Relaxed structures: WSeS on HfS3

In the stack, the two sheets are strained by up to about 3% to share a cell.

The stack (Hf10S40Se10W10), relaxed in r2SCAN+rVV10:
70
Lattice="8.6896 0 0 3.33 10.5093 0 0 0 26.453" pbc="T T F"
S 1.202 0.169 6.998
S 2.436 1.837 6.991
S 7.081 2.271 6.997
S 8.316 3.94 6.991
S 4.269 4.371 6.999
S 5.505 6.039 6.991
S 10.152 6.474 6.996
S 2.695 8.144 6.991
S 7.342 8.576 6.997
S 8.575 10.245 6.991
Hf 9.106 2.057 8.572
Hf 6.295 4.158 8.572
Hf 3.486 6.26 8.571
Hf 9.365 8.362 8.571
Hf 6.556 10.465 8.571
S 4.761 2.056 9.436
S 1.953 4.158 9.433
S 7.831 6.26 9.432
S 5.02 8.363 9.433
S 10.9 10.465 9.435
S 1.821 1.007 10.438
S 7.7 3.11 10.438
S 4.89 5.212 10.44
S 10.773 7.313 10.44
S 7.96 9.415 10.437
Hf 6.167 1.004 11.305
Hf 3.358 3.108 11.303
Hf 9.237 5.213 11.299
Hf 6.424 7.314 11.301
Hf 3.615 9.411 11.304
S 8.198 0.786 12.868
S 4.149 1.229 12.893
S 5.386 2.896 12.868
S 1.331 3.32 12.859
S 2.562 4.991 12.885
S 7.217 5.432 12.87
S 8.445 7.105 12.867
S 4.407 7.533 12.892
S 5.639 9.201 12.878
S 10.286 9.633 12.889
S 2.156 0.519 16.218
S 7.702 1.569 16.228
S 4.558 2.619 16.231
S 1.421 3.672 16.237
S 6.966 4.714 16.234
S 3.826 5.769 16.226
S 9.376 6.815 16.227
S 6.23 7.867 16.219
S 3.088 8.923 16.218
S 8.63 9.974 16.218
W 0.31 0.18 17.748
W 4.38 7.535 17.749
W 9.925 8.588 17.746
W 6.781 9.638 17.745
W 5.854 1.23 17.751
W 2.712 2.28 17.755
W 8.26 3.332 17.757
W 5.117 4.384 17.756
W 1.979 5.436 17.757
W 7.523 6.484 17.752
Se 2.158 0.513 19.447
Se 7.704 1.564 19.45
Se 9.371 6.824 19.449
Se 6.229 7.873 19.445
Se 3.085 8.924 19.444
Se 8.63 9.972 19.445
Se 4.562 2.616 19.451
Se 1.421 3.669 19.453
Se 6.967 4.72 19.453
Se 3.826 5.773 19.452
